Relaxed surfaces of BaThGaTaN3 (Cmcm)

Miller indices refer to the conventional cell with roughly a = 4.0 Å, b = 29.5 Å, c = 4.1 Å. A slab's termination, or an adsorbate's site, needn't be the most stable one. Unless it was free, the lattice is the bulk crystal's, which may come from another functional.

A (010) slab (2 Ba, 2 Ga, 6 N, 2 Ta and 2 Th atoms), relaxed in r2SCAN:
14
Lattice="4.0903 0 0 0 4.1395 0 0 0 27.6932" pbc="T T F"
Ba 0 1.035 7.843
N 2.045 3.105 7.978
Ta 2.045 3.105 9.84
N 2.045 1.035 10.288
N 0 3.105 10.327
Th 0 1.035 11.663
Ga 2.045 3.105 13.239
Ga 2.045 1.035 14.454
Th 0 3.105 16.03
N 0 1.035 17.366
N 2.045 3.105 17.405
Ta 2.045 1.035 17.854
N 2.045 1.035 19.715
Ba 0 3.105 19.85

A (010) slab with Ba2N6Ta2Th2 beyond the crystal's formula (4 Ba, 2 Ga, 12 N, 4 Ta and 4 Th atoms), relaxed in r2SCAN:
26
Lattice="4.0903 0 0 0 4.1395 0 0 0 40.8211" pbc="T T F"
Th 0 3.105 7.968
N 0 1.035 9.189
N 2.045 3.105 9.219
Ta 2.045 1.035 9.702
N 2.045 1.035 11.583
Ba 0 3.105 11.75
Ba 2.045 1.035 14.515
N 0 3.105 14.546
Ta 0 3.105 16.437
N 0 1.035 16.867
N 2.045 3.105 16.898
Th 2.045 1.035 18.262
Ga 0 3.105 19.797
Ga 0 1.035 21.024
Th 2.045 3.105 22.559
N 2.045 1.035 23.923
N 0 3.105 23.954
Ta 0 1.035 24.384
N 0 1.035 26.275
Ba 2.045 3.105 26.306
Ba 0 1.035 29.071
N 2.045 3.105 29.238
Ta 2.045 3.105 31.119
N 2.045 1.035 31.602
N 0 3.105 31.632
Th 0 1.035 32.853

A (010) slab with BaGaNTaTh beyond the crystal's formula (4 Ba, 4 Ga, 10 N, 4 Ta and 4 Th atoms), relaxed in r2SCAN:
26
Lattice="4.0903 0 0 0 4.1395 0 0 0 42.3666" pbc="T T F"
Ba 0 1.035 8.264
N 0 3.105 10.232
N 2.045 1.035 10.279
Ta 2.045 3.105 10.35
Th 0 1.035 11.842
Ga 2.045 3.105 13.156
Ga 2.045 1.035 14.472
Th 0 3.105 15.988
N 0 1.035 17.37
N 2.045 3.105 17.369
Ta 2.045 1.035 17.83
N 2.045 1.035 19.708
Ba 0 3.105 19.793
Ba 2.045 1.035 22.574
N 0 3.105 22.658
Ta 0 3.105 24.536
N 0 1.035 24.998
N 2.045 3.105 24.996
Th 2.045 1.035 26.379
Ga 0 3.105 27.895
Ga 0 1.035 29.211
Th 2.045 3.105 30.525
Ta 0 1.035 32.016
N 2.045 1.035 32.134
N 0 3.105 32.087
Ba 2.045 3.105 34.102
